Relaxed surfaces of SrCa4O5 (C2/m)

Miller indices refer to the conventional cell with roughly a = 11.5 Å, b = 3.5 Å, c = 8.5 Å, beta = 119.5°. A slab's termination, or an adsorbate's site, needn't be the most stable one. Unless it was free, the lattice is the bulk crystal's, which may come from another functional.

A (31-2) slab (20 Ca, 25 O and 5 Sr atoms), relaxed in r2SCAN:
50
Lattice="7.6993 0 0 -0.0007 7.7137 0 0 0 25.2846" pbc="T T F"
Sr 5.409 6.956 7.632
O 3.023 6.148 7.748
Ca 2.281 0.807 7.846
Ca 3.842 3.817 7.843
O 6.174 4.566 7.845
Ca 0.792 5.383 7.828
O 0.07 0.049 7.854
O 4.597 1.605 7.864
Ca 6.947 2.351 7.873
O 1.542 3.087 7.879
O 0.719 5.384 10.135
Ca 7.688 0.026 10.199
O 2.299 0.835 10.213
Ca 4.637 1.565 10.217
O 6.938 2.322 10.212
Ca 1.543 3.066 10.219
O 3.863 3.803 10.206
Ca 6.167 4.63 10.197
Sr 3.108 6.187 10.202
O 5.464 6.984 10.212
O 7.697 0.071 12.64
O 4.632 1.555 12.642
Ca 6.936 2.299 12.625
O 1.567 3.039 12.645
Ca 3.87 3.84 12.644
O 6.101 4.613 12.57
Sr 0.782 5.412 12.642
Ca 5.394 6.984 12.641
Ca 2.329 0.811 12.659
O 3.162 6.211 12.715
Ca 0.022 0.044 15.065
O 2.327 0.788 15.072
Ca 4.628 1.545 15.067
O 6.965 2.275 15.072
Ca 1.576 3.085 15.085
O 3.8 3.84 15.073
Sr 6.156 4.637 15.082
O 0.845 5.439 15.149
Ca 3.097 6.194 15.088
O 5.401 7.021 15.079
O 0.023 0.023 17.405
Ca 2.317 0.759 17.411
O 4.667 1.506 17.421
Ca 6.984 2.303 17.439
O 1.495 3.061 17.43
O 3.09 6.258 17.44
Ca 5.421 7.007 17.441
O 6.241 4.676 17.537
Ca 0.772 5.441 17.456
Sr 3.855 3.868 17.652

A (101) slab (20 Ca, 25 O and 5 Sr atoms), relaxed in r2SCAN:
50
Lattice="3.44 0 0 0 17.2377 0 0 0 25.2738" pbc="T T F"
Sr 1.72 1.745 7.682
O 0 3.578 7.823
Ca 1.72 5.244 7.837
Ca 1.72 8.639 7.834
O 0 10.353 7.848
Ca 1.72 12.039 7.804
O 0 13.761 7.783
Ca 1.72 15.49 7.812
O 0 17.14 7.819
O 0 6.939 7.856
O 1.72 8.613 10.144
Ca 0 0.025 10.197
O 1.72 1.752 10.181
Ca 0 3.475 10.183
O 1.72 5.2 10.184
Ca 0 6.895 10.179
Ca 0 10.351 10.187
O 1.72 11.977 10.196
Sr 0 13.799 10.237
O 1.72 15.62 10.211
O 0 3.439 12.543
O 0 0.018 12.637
Ca 1.72 1.712 12.583
Ca 1.72 5.179 12.582
O 0 6.808 12.615
Sr 1.72 8.637 12.637
O 0 10.465 12.658
Ca 1.72 12.095 12.692
O 0 13.835 12.731
Ca 1.72 15.562 12.69
Sr 0 3.475 15.037
Ca 0 0.011 15.077
O 1.72 1.654 15.062
O 1.72 5.297 15.077
Ca 0 6.923 15.086
O 1.72 8.66 15.13
Ca 0 10.379 15.095
O 1.72 12.074 15.09
Ca 0 13.799 15.09
O 1.72 15.522 15.093
O 0 6.921 17.426
Ca 1.72 8.635 17.44
O 0 10.334 17.418
Ca 1.72 12.03 17.437
O 0 0.134 17.455
Ca 1.72 1.784 17.461
O 0 3.513 17.491
Ca 1.72 5.235 17.47
O 0 13.695 17.451
Sr 1.72 15.529 17.592
